Relaxed structures from a DFT study of these cases:
- an O vacancy with added H near the interface of amorphous HfO2 on amorphous InGaZn4O7
- an O vacancy near the interface of amorphous HfO2 on amorphous InGaZn4O7

They can include metastable forms and reference structures, such as a clean host or a free molecule. Learned potentials proposed many of the starting structures, and made any amorphous part.

A periodic cell (Ga11HHf40In11O156Zn44, charge +1), relaxed in r2SCAN:
263
Lattice="11 0 0 0 11 0 0 0 26.5684" pbc="T T T"
O 3.089 6.664 0.516
O 0.227 7.264 0.595
O 6.59 8.831 0.659
In 1.522 2.458 0.882
O 9.589 9.458 0.867
Zn 2.108 8.264 0.951
Zn 10.977 10.849 0.984
Zn 7.337 7.031 1.078
O 6.111 5.532 1.277
O 1.794 10.049 1.264
O 1.501 4.495 1.383
O 5.21 10.968 1.4
Zn 5.88 1.777 1.457
H 5.288 8.432 1.567
In 7.718 10.29 1.694
O 10.817 1.594 1.976
Zn 4.396 6.148 1.954
Zn 3.394 10.864 2.123
Zn 10.141 7.942 2.222
O 4.585 8.108 2.196
O 7.711 1.277 2.415
O 2.643 1.709 2.492
O 5.327 3.262 2.489
O 8.819 4.043 2.674
Zn 6.86 4.375 2.684
O 8.426 7.191 2.675
Ga 9.217 2.275 2.782
Zn 1.44 5.209 3.141
O 3.433 5.581 3.567
O 0.091 6.513 3.615
Zn 0.97 1.816 3.693
In 3.705 3.209 3.691
O 6.99 9.825 3.695
Zn 5.35 8.755 3.807
O 10.278 9.165 3.924
O 4.093 10.4 4.012
In 8.993 5.704 4.086
Zn 5.865 0.382 4.313
O 1.695 3.57 4.318
O 9.984 1.851 4.496
O 2.244 8.277 4.525
O 7.017 4.932 4.58
Ga 0.425 7.936 4.761
Zn 8.315 8.858 4.755
Zn 10.221 10.936 4.754
O 5.021 2.087 4.991
Ga 3.391 6.8 4.984
O 1.323 0.265 5.074
Ga 2.758 9.978 5.185
O 5.064 7.551 5.39
Zn 6.364 3.399 5.486
O 8.258 7.189 5.678
Zn 0.995 4.634 5.849
O 10.024 4.955 5.823
Zn 9.566 3.052 6.086
Zn 6.528 6.182 6.094
O 8.925 10.341 6.106
O 6.032 10.864 6.32
O 2.388 5.995 6.351
Ga 1.214 1.342 6.63
O 0.132 7.895 6.573
Zn 4.695 1.307 6.746
O 7.773 2.415 6.694
Zn 5.34 9.043 6.802
Ga 7.707 0.499 6.916
O 0.49 2.997 6.891
O 5.371 4.615 6.861
O 3.327 9.455 6.889
In 9.471 6.555 7.332
O 2.876 1.095 7.385
Zn 10.288 9.551 7.429
Zn 3.716 5.178 7.642
O 0.062 0.348 7.673
Zn 1.851 7.558 7.743
O 7.681 5.501 7.985
O 6.32 8.284 8.297
In 6.635 3.638 8.396
O 5.236 2.036 8.48
Ga 2.677 10.444 8.464
O 7.692 0.258 8.726
Zn 0.643 3.885 8.697
O 10.796 5.633 8.716
O 9.413 8.384 8.758
O 1.38 9.144 8.816
O 2.604 4.118 8.936
O 3.417 6.89 8.875
Zn 3.326 2.328 9.216
Ga 0.238 0.941 9.424
Zn 4.627 8.328 9.438
Zn 5.754 0.547 9.603
In 6.755 6.432 9.606
O 4.203 10.234 9.588
O 2.043 0.772 9.818
O 10.675 2.616 9.8
In 7.71 9.336 9.783
O 5.326 4.899 10.017
Zn 8.282 1.363 10.408
O 7.381 3.131 10.413
In 10.935 8.969 10.374
O 10.094 10.913 10.381
In 3.281 5.504 10.504
Ga 10.32 5.93 10.454
O 6.063 8.005 10.827
O 8.465 6.138 10.875
O 4.082 2.091 11.046
O 0.572 7.124 11.085
O 6.917 10.994 11.084
Zn 5.583 3.357 11.346
O 8.945 8.89 11.512
In 3.34 10.989 11.521
Zn 8.441 4.279 11.626
O 10.438 4.568 11.719
Zn 10.783 2.64 11.756
O 1.589 9.806 11.933
O 2.278 4.597 12.121
O 3.727 6.893 12.13
Zn 2.086 7.967 12.186
Zn 9.392 10.661 12.248
O 9.092 1.627 12.292
Zn 2.753 2.671 12.403
Zn 8.318 7.389 12.536
Ga 5.191 7.963 12.536
O 4.718 9.744 12.593
Zn 6.389 10.794 12.929
O 1.019 1.836 12.978
Zn 0.577 5.465 13.072
O 5.152 4.015 13.163
O 6.553 7.051 13.41
O 3.712 0.95 13.462
O 8.198 4.136 13.565
Zn 3.508 5.135 13.616
Zn 1.054 10.881 13.682
O 6.554 1.623 13.784
Ga 8.276 2.301 13.848
O 1.387 7.146 13.794
Zn 6.492 5.107 13.948
O 9.553 6.695 13.891
O 10.209 10.003 13.881
Zn 10.751 8.155 14.318
O 7.151 9.607 14.294
O 2.958 3.219 14.419
O 10.94 4.296 14.649
Zn 4.085 10.273 14.596
Hf 4.813 2.241 14.662
O 4.513 8.232 14.761
O 2.185 9.754 14.897
Hf 1.13 2.703 14.971
O 9.32 1.558 15.177
Hf 9.287 5.285 15.334
O 3.115 5.779 15.427
Hf 2.579 7.738 15.424
Hf 8.738 10.353 15.358
Hf 6.498 7.863 15.517
O 0.969 0.879 15.623
O 7.26 5.917 15.601
O 4.768 0.699 16.017
O 5.108 3.775 16.029
O 8.464 8.374 16.117
O 8.204 3.792 16.234
O 0.638 7.999 16.173
O 7.533 0.491 16.533
O 10.222 10.044 16.647
O 1.826 3.317 16.814
Hf 1.299 10.29 16.861
O 5.381 6.576 17.027
O 5.879 9.108 17.023
Hf 3.394 4.616 17.064
O 9.826 6.056 17.133
Hf 8.742 2.088 17.192
O 2.895 8.775 17.209
Hf 6.595 4.739 17.353
Hf 10.066 8.071 17.445
Hf 5.848 0.073 17.644
O 1.943 0.696 18.102
O 10.252 3.534 18.061
Hf 4.464 7.934 18.19
O 10.147 1.06 18.306
O 7.239 2.859 18.309
O 2.958 6.204 18.282
Hf 0.911 2.31 18.506
O 4.878 4.274 18.485
O 7.681 5.796 18.735
O 0.303 9.412 18.67
O 8.742 8.666 18.946
O 7.496 0.276 19
O 4.714 9.886 18.96
O 5.078 1.494 19.191
O 2.303 3.78 19.232
Hf 9.553 5.116 19.158
O 0.304 6.875 19.385
Hf 9.369 10.62 19.55
O 5.667 7.463 19.851
Hf 1.884 5.689 20.017
Hf 4.184 3.224 20.052
Hf 7.21 2.012 20.255
Hf 7.67 7.723 20.339
O 8.64 3.636 20.372
Hf 1.044 8.748 20.376
O 0.609 1.986 20.53
O 2.794 7.589 20.544
Hf 4.319 10.976 20.525
O 2.374 10.3 20.559
O 10.934 4.665 20.737
O 8.964 1.118 20.848
O 8.979 6.406 20.924
O 5.89 3.402 21.098
O 10.865 10.33 21.074
O 3.313 1.668 21.179
O 3.569 5.005 21.153
O 8.347 9.526 21.321
O 6.167 0.524 21.372
Hf 9.986 2.728 21.563
Hf 4.691 7.431 21.65
Hf 1.57 0.705 21.823
O 4.702 9.485 21.907
O 10.883 7.997 22.146
O 1.388 5.997 22.314
O 6.688 8.046 22.266
Hf 10.257 5.852 22.39
O 5.74 5.9 22.584
O 7.851 2.549 22.68
Hf 6.599 10.137 22.653
Hf 9.891 9.91 22.879
O 10.835 1.117 22.975
O 1.73 3.286 22.977
Hf 6.532 4.079 22.951
O 1.65 9.719 23.014
Hf 2.971 4.7 23.077
O 10.279 3.935 23.203
O 3.494 7.214 23.288
O 8.271 5.533 23.403
Hf 1.471 7.741 23.519
O 8.297 10.943 23.539
O 4.62 3.464 23.601
O 2.369 1 23.774
O 8.698 8.409 23.972
Hf 7.116 7.041 24.116
O 5.779 0.478 24.19
Hf 0.531 2.48 24.489
O 10.982 6.723 24.576
Hf 7.782 1.552 24.663
O 10.869 9.557 24.75
Hf 4.032 1.899 24.82
O 2.545 5.649 24.85
O 5.531 8.595 24.772
Zn 9.134 4.211 24.904
O 7.208 3.6 24.957
Hf 1.859 10.469 25.013
O 9.552 2.126 25.12
O 5.61 5.944 25.18
Hf 4.049 7.139 25.275
O 2.357 8.47 25.313
O 2.423 2.888 25.608
O 10.989 4.139 25.727
Hf 9.806 8.093 25.717
O 3.703 10.984 25.739
O 8.26 6.814 25.914
O 0.779 0.908 26.001
Hf 5.649 10.299 26.038
O 7.364 0.344 26.29
O 5.199 2.488 26.296
Zn 5.927 4.318 26.308
Hf 1.153 5.618 26.326

A periodic cell (Ga11HHf40In11O156Zn44, charge +3), relaxed in r2SCAN:
263
Lattice="11 0 0 0 11 0 0 0 26.5684" pbc="T T T"
O 0.024 7.146 0.617
O 3.057 6.685 0.653
O 6.38 8.868 0.85
In 1.372 2.546 0.867
O 9.611 9.459 0.906
Zn 0.047 10.794 1.019
Zn 7.265 7.078 1.125
O 6.109 5.512 1.282
O 1.836 9.931 1.318
O 5.125 0.006 1.52
Zn 5.888 1.824 1.541
O 1.428 4.537 1.466
In 7.876 10.368 1.678
Zn 2.59 8.282 1.76
O 10.766 1.569 2.004
Zn 4.399 5.959 2.037
Zn 3.243 0.072 2.112
Zn 10.104 7.881 2.227
O 7.705 1.347 2.384
O 2.54 1.837 2.478
O 5.271 3.307 2.538
O 8.816 4.082 2.689
Zn 6.849 4.372 2.718
O 8.347 7.237 2.742
Zn 5.376 9.141 2.694
Ga 9.201 2.315 2.806
O 4.124 7.759 2.877
Zn 1.39 5.169 3.253
O 3.389 5.399 3.634
O 0.045 6.51 3.644
O 6.965 9.884 3.584
Zn 0.9 1.836 3.718
In 3.65 3.203 3.757
O 10.204 9.169 3.912
O 3.974 10.506 3.932
In 8.958 5.714 4.13
Zn 5.749 0.273 4.383
O 1.636 3.525 4.427
O 9.92 1.853 4.522
O 2.125 8.351 4.488
O 7.011 4.89 4.619
Zn 8.19 8.789 4.645
Ga 3.514 6.97 4.713
Ga 0.344 7.95 4.78
Zn 10.148 10.927 4.761
O 4.982 2.058 5.004
O 1.257 0.29 5.071
Ga 2.713 10.011 5.14
Zn 6.328 3.361 5.499
O 8.238 7.186 5.678
O 5.02 7.393 5.675
O 10.004 4.962 5.85
Zn 0.998 4.696 5.928
Zn 9.534 3.067 6.12
Zn 6.475 6.145 6.122
O 8.837 10.329 6.079
O 2.37 6.107 6.231
O 5.981 10.843 6.344
Ga 1.159 1.359 6.629
O 0.068 7.924 6.58
O 7.737 2.405 6.7
Zn 5.327 8.979 6.747
Zn 4.657 1.308 6.766
O 3.266 9.48 6.846
Ga 7.662 0.492 6.924
O 0.444 3.009 6.918
O 5.305 4.498 6.873
In 9.43 6.568 7.342
O 2.829 1.12 7.366
Zn 10.205 9.565 7.405
Zn 3.675 5.291 7.508
Zn 1.946 7.666 7.582
O 0.011 0.347 7.661
O 7.59 5.522 7.958
O 6.326 8.338 8.326
In 6.544 3.66 8.428
Ga 2.653 10.469 8.447
O 5.206 2.016 8.492
O 7.681 0.269 8.729
Zn 0.622 3.885 8.726
O 10.685 5.58 8.72
O 9.38 8.381 8.75
O 3.444 6.912 8.833
O 1.391 9.141 8.789
O 2.586 4.157 8.877
Zn 3.294 2.366 9.209
Ga 0.212 0.934 9.417
Zn 4.624 8.356 9.437
Zn 5.731 0.55 9.621
In 6.732 6.462 9.611
O 4.177 10.251 9.569
O 2.02 0.79 9.799
O 10.656 2.604 9.814
In 7.698 9.35 9.793
O 5.323 4.904 10.014
In 10.935 8.95 10.328
Zn 8.265 1.366 10.408
O 7.356 3.13 10.399
In 3.268 5.521 10.45
O 10.082 10.883 10.36
Ga 10.289 5.924 10.462
O 6.048 8.012 10.84
O 8.434 6.127 10.869
O 4.066 2.099 11.028
O 0.562 7.115 11.053
O 6.9 10.994 11.08
Zn 5.566 3.361 11.358
O 8.938 8.876 11.5
In 3.318 10.997 11.513
Zn 8.423 4.271 11.625
O 10.425 4.562 11.72
Zn 10.783 2.636 11.772
O 1.577 9.809 11.916
O 2.291 4.597 12.084
O 3.711 6.899 12.087
Zn 2.072 7.971 12.164
Zn 9.412 10.643 12.232
O 9.088 1.613 12.271
Zn 2.755 2.675 12.409
Zn 8.3 7.388 12.536
Ga 5.166 7.961 12.551
O 4.698 9.749 12.576
Zn 6.372 10.786 12.925
O 1.022 1.842 12.996
Zn 0.584 5.453 13.057
O 5.15 4.018 13.16
O 3.714 0.964 13.449
O 6.539 7.034 13.405
O 8.197 4.122 13.56
Zn 3.502 5.143 13.602
Zn 1.048 10.893 13.69
O 6.549 1.617 13.766
Ga 8.274 2.287 13.832
O 1.391 7.135 13.771
O 9.55 6.688 13.875
O 10.214 10 13.872
Zn 6.494 5.092 13.964
Zn 10.752 8.147 14.29
O 7.148 9.593 14.276
O 2.974 3.233 14.418
O 10.96 4.296 14.647
Zn 4.082 10.281 14.586
Hf 4.821 2.24 14.666
O 4.513 8.224 14.725
O 2.186 9.767 14.897
Hf 1.158 2.718 14.996
O 9.315 1.54 15.157
Hf 9.302 5.28 15.328
Hf 8.731 10.35 15.341
O 3.128 5.786 15.434
Hf 2.578 7.74 15.401
Hf 6.5 7.851 15.497
O 7.275 5.909 15.603
O 0.965 0.897 15.653
O 4.771 0.688 16.011
O 5.144 3.778 16.032
O 0.635 8.004 16.144
O 8.457 8.367 16.1
O 8.236 3.787 16.242
O 7.529 0.489 16.522
O 10.208 10.047 16.643
O 1.877 3.324 16.841
Hf 1.293 10.281 16.859
O 5.391 6.542 17.032
O 5.868 9.088 17.005
Hf 3.441 4.634 17.075
O 9.839 6.044 17.133
Hf 8.773 2.067 17.171
O 2.903 8.737 17.206
Hf 6.628 4.728 17.36
Hf 10.053 8.061 17.407
Hf 5.851 0.049 17.639
O 1.958 0.66 18.121
O 10.284 3.521 18.08
Hf 4.48 7.913 18.184
O 10.168 1.048 18.308
O 7.271 2.839 18.298
O 3.008 6.186 18.352
Hf 0.943 2.287 18.516
O 4.917 4.241 18.502
O 0.307 9.37 18.649
O 7.715 5.801 18.773
O 8.764 8.616 18.947
O 7.52 0.235 18.98
O 4.745 9.844 18.987
O 5.093 1.45 19.195
Hf 9.598 5.092 19.18
O 2.333 3.739 19.289
O 0.35 6.814 19.423
Hf 9.396 10.586 19.535
O 5.68 7.434 19.871
Hf 4.217 3.176 20.059
Hf 1.923 5.639 20.072
Hf 7.247 1.979 20.204
Hf 7.701 7.649 20.318
O 8.657 3.608 20.398
Hf 1.06 8.7 20.355
O 0.636 1.946 20.542
O 2.412 10.238 20.606
Hf 4.351 10.918 20.563
O 2.795 7.546 20.668
O 8.982 1.082 20.837
O 10.959 4.623 20.768
O 9.004 6.365 20.984
O 5.926 3.315 21.124
O 10.89 10.283 21.06
O 3.356 1.612 21.205
O 3.648 4.976 21.198
O 6.209 0.497 21.346
O 8.377 9.489 21.309
Hf 10.011 2.68 21.576
Hf 4.741 7.348 21.669
Hf 1.6 0.669 21.831
O 4.738 9.447 22.028
O 10.97 7.927 22.119
O 6.706 8.03 22.313
Hf 10.313 5.808 22.423
O 1.443 5.897 22.362
O 5.888 5.832 22.571
Hf 6.749 10.136 22.583
O 7.93 2.478 22.743
Hf 10.003 9.825 22.897
O 10.872 1.091 22.978
O 1.826 3.217 23.004
Hf 6.579 3.982 22.954
Hf 3.032 4.664 23.118
O 1.549 9.701 23.058
O 10.367 3.869 23.233
O 3.59 7.076 23.34
O 8.376 5.441 23.492
Hf 1.577 7.686 23.476
O 8.386 10.853 23.59
O 4.685 3.439 23.654
O 2.38 0.929 23.824
O 8.841 8.266 23.866
H 4.863 9.034 24.032
Hf 7.222 6.943 24.056
O 5.848 0.411 24.235
Hf 0.594 2.425 24.482
O 0.079 6.721 24.58
Hf 7.839 1.486 24.678
O 5.369 8.681 24.797
Hf 4.025 1.884 24.858
Zn 9.207 4.088 24.93
O 10.84 9.614 24.854
O 7.247 3.541 24.991
O 2.599 5.557 24.958
Hf 1.855 10.4 25.074
O 9.609 2.062 25.158
O 5.669 6.004 25.209
O 2.438 8.428 25.235
Hf 3.975 7.003 25.424
O 2.455 2.846 25.647
Hf 9.854 8.07 25.718
O 0.057 4.082 25.788
O 3.708 10.984 25.799
O 8.15 7.028 25.956
O 0.83 0.874 26.083
Hf 5.623 10.381 26.156
O 5.237 2.422 26.338
Zn 5.971 4.296 26.286
O 7.395 0.307 26.358
Hf 1.126 5.66 26.407

A periodic cell (Ga11HHf40In11O156Zn44, charge +3), relaxed in r2SCAN:
263
Lattice="11 0 0 0 11 0 0 0 26.5684" pbc="T T T"
O 0.115 7.196 0.561
O 3.183 6.849 0.67
O 9.661 9.452 0.847
In 1.413 2.532 0.863
O 6.494 8.854 0.934
Zn 0.116 10.761 1.045
Zn 7.312 7.048 1.149
O 6.158 5.482 1.317
O 1.52 4.543 1.437
O 1.846 9.851 1.424
Zn 5.906 1.731 1.502
O 5.113 10.921 1.457
In 7.914 10.357 1.623
O 10.828 1.555 1.99
Zn 4.449 5.996 2.016
Zn 3.273 0.05 2.094
Zn 2.668 8.293 2.103
Zn 10.171 7.877 2.193
O 7.775 1.341 2.272
O 2.583 1.816 2.461
O 5.354 3.212 2.542
O 8.868 4.066 2.682
Zn 6.894 4.32 2.729
O 8.427 7.228 2.742
Zn 5.47 9.147 2.681
Ga 9.248 2.297 2.774
O 4.289 7.722 3.011
Zn 1.454 5.153 3.238
O 3.449 5.37 3.612
O 0.103 6.491 3.615
O 7.037 9.931 3.599
Zn 0.944 1.816 3.715
In 3.708 3.178 3.732
O 10.256 9.157 3.889
O 4.003 10.5 3.928
In 9.007 5.697 4.12
Zn 5.776 0.25 4.409
O 1.685 3.507 4.404
O 2.174 8.323 4.399
O 9.95 1.834 4.497
O 7.063 4.866 4.626
Zn 8.235 8.774 4.619
Ga 3.598 6.908 4.75
Zn 10.171 10.91 4.749
Ga 0.387 7.93 4.756
O 5.014 2.038 5.013
O 1.284 0.268 5.063
Ga 2.741 9.99 5.125
Zn 6.366 3.338 5.501
O 8.291 7.176 5.664
O 10.049 4.949 5.84
O 5.055 7.332 5.779
Zn 1.042 4.674 5.908
Zn 9.566 3.053 6.101
Zn 6.541 6.112 6.141
O 8.878 10.311 6.081
O 2.416 6.089 6.21
O 6.004 10.822 6.368
Ga 1.188 1.339 6.622
O 0.128 7.915 6.556
O 7.776 2.382 6.694
Zn 4.687 1.305 6.777
Zn 5.36 8.963 6.763
O 3.265 9.437 6.829
Ga 7.699 0.471 6.925
O 0.481 2.995 6.9
O 5.331 4.459 6.874
In 9.468 6.563 7.334
O 2.856 1.089 7.355
Zn 10.255 9.55 7.401
Zn 3.718 5.287 7.514
Zn 1.989 7.668 7.572
O 0.033 0.344 7.658
O 7.612 5.518 7.95
O 6.359 8.334 8.345
In 6.564 3.649 8.435
Ga 2.666 10.458 8.44
O 5.224 2.004 8.505
O 7.704 0.262 8.732
Zn 0.642 3.876 8.712
O 10.703 5.568 8.716
O 9.415 8.371 8.74
O 3.462 6.908 8.829
O 1.4 9.138 8.781
O 2.605 4.152 8.868
Zn 3.311 2.363 9.211
Ga 0.224 0.931 9.414
Zn 4.642 8.348 9.449
Zn 5.747 0.528 9.619
In 6.744 6.457 9.607
O 4.186 10.24 9.561
O 2.034 0.788 9.79
O 10.67 2.604 9.802
In 7.727 9.343 9.79
O 5.331 4.902 10.008
In 10.956 8.95 10.333
Zn 8.267 1.364 10.41
O 7.362 3.13 10.404
In 3.271 5.519 10.449
O 10.096 10.881 10.36
Ga 10.3 5.921 10.455
O 6.054 8 10.849
O 8.443 6.129 10.862
O 4.067 2.102 11.033
O 0.577 7.107 11.044
O 6.912 10.983 11.081
Zn 5.567 3.363 11.362
In 3.316 -0.001 11.508
O 8.953 8.87 11.495
Zn 8.424 4.279 11.629
O 10.423 4.562 11.719
Zn 10.777 2.637 11.762
O 1.576 9.805 11.909
O 2.284 4.599 12.078
O 3.708 6.896 12.088
Zn 2.072 7.968 12.173
Zn 9.409 10.644 12.229
O 9.084 1.616 12.271
Zn 2.745 2.677 12.404
Zn 8.293 7.39 12.533
Ga 5.162 7.962 12.553
O 4.693 9.75 12.567
Zn 6.363 10.791 12.924
O 1.014 1.841 12.985
Zn 0.57 5.457 13.063
O 5.14 4.024 13.161
O 3.702 0.962 13.447
O 6.536 7.041 13.409
O 8.183 4.127 13.56
Zn 3.489 5.147 13.6
Zn 1.038 10.893 13.685
O 6.536 1.625 13.761
Ga 8.263 2.292 13.831
O 1.375 7.139 13.774
O 9.537 6.689 13.878
O 10.202 10.003 13.872
Zn 6.481 5.1 13.966
Zn 10.735 8.15 14.299
O 7.136 9.603 14.278
O 2.956 3.234 14.413
O 10.939 4.299 14.647
Zn 4.066 10.282 14.582
Hf 4.806 2.248 14.662
O 4.497 8.229 14.722
O 2.17 9.764 14.891
Hf 1.137 2.718 14.986
O 9.299 1.551 15.161
Hf 9.283 5.286 15.334
Hf 8.72 10.361 15.341
O 3.108 5.788 15.428
Hf 2.56 7.744 15.409
Hf 6.485 7.86 15.502
O 0.952 0.894 15.634
O 7.255 5.917 15.608
O 4.753 0.697 16.004
O 5.117 3.781 16.035
O 8.443 8.377 16.102
O 8.207 3.795 16.241
O 0.614 8.005 16.151
O 7.517 0.495 16.527
O 10.194 10.056 16.641
O 1.842 3.331 16.832
Hf 1.276 10.29 16.856
O 5.365 6.558 17.031
O 5.858 9.099 17.006
Hf 3.407 4.64 17.074
O 9.811 6.054 17.138
Hf 8.74 2.083 17.182
O 2.88 8.751 17.204
Hf 6.598 4.737 17.363
Hf 10.031 8.072 17.417
Hf 5.832 0.064 17.629
O 1.924 0.685 18.108
O 10.251 3.539 18.087
Hf 4.456 7.923 18.189
O 10.134 1.061 18.315
O 7.244 2.856 18.31
O 2.965 6.198 18.337
Hf 0.911 2.31 18.513
O 4.882 4.264 18.503
O 0.278 9.388 18.649
O 7.68 5.812 18.771
O 7.485 0.257 18.993
O 8.73 8.634 18.954
O 4.711 9.872 18.954
O 5.074 1.489 19.196
Hf 9.561 5.116 19.183
O 2.298 3.762 19.281
O 0.3 6.831 19.416
Hf 9.352 10.605 19.535
O 5.627 7.446 19.885
Hf 4.186 3.217 20.072
Hf 1.882 5.66 20.066
Hf 7.202 1.997 20.233
Hf 7.646 7.676 20.33
Hf 1.03 8.72 20.35
O 8.626 3.621 20.399
O 0.591 1.971 20.542
O 2.361 10.276 20.534
Hf 4.307 10.96 20.516
O 2.755 7.565 20.635
O 10.918 4.648 20.785
O 8.947 1.09 20.857
O 8.955 6.387 20.986
O 5.895 3.371 21.133
O 10.858 10.297 21.074
O 3.298 1.646 21.178
O 3.586 5.003 21.206
O 8.318 9.498 21.319
O 6.152 0.522 21.368
Hf 9.965 2.7 21.578
Hf 4.664 7.408 21.691
Hf 1.56 0.677 21.791
O 4.683 9.476 21.916
O 10.913 7.968 22.125
O 6.652 8.036 22.307
Hf 10.248 5.821 22.432
O 1.399 5.956 22.37
O 5.74 5.872 22.64
Hf 6.574 10.134 22.636
O 7.873 2.509 22.738
Hf 9.845 9.851 22.844
O 10.851 1.091 22.989
O 1.761 3.315 23.024
Hf 6.54 4.038 22.981
O 1.745 9.68 23.023
Hf 3.011 4.711 23.143
O 10.298 3.89 23.244
O 3.504 7.234 23.395
O 8.273 5.469 23.481
Hf 1.466 7.714 23.48
O 8.28 10.875 23.568
O 4.638 3.432 23.65
O 2.359 1.019 23.766
O 8.75 8.302 23.897
Hf 7.113 7.008 24.113
O 5.758 0.429 24.225
Hf 0.552 2.466 24.471
O 10.996 6.683 24.564
Hf 7.802 1.503 24.677
O 10.89 9.515 24.703
Hf 4.041 1.875 24.852
Zn 9.143 4.127 24.932
O 5.546 8.537 24.921
O 7.209 3.532 25.005
O 2.599 5.617 24.981
Hf 1.833 10.501 24.954
O 9.571 2.074 25.149
O 5.617 5.873 25.228
Hf 4.091 7.064 25.407
O 2.289 8.441 25.408
O 2.425 2.842 25.634
Hf 9.818 8.062 25.691
O 3.667 10.928 25.748
O 0.005 4.094 25.803
O 0.8 0.852 26.045
O 8.172 6.947 25.963
Hf 5.602 10.251 26.071
O 7.351 0.237 26.287
Zn 5.953 4.251 26.348
H 1.878 8.341 26.288
O 5.201 2.412 26.352
Hf 1.129 5.625 26.38
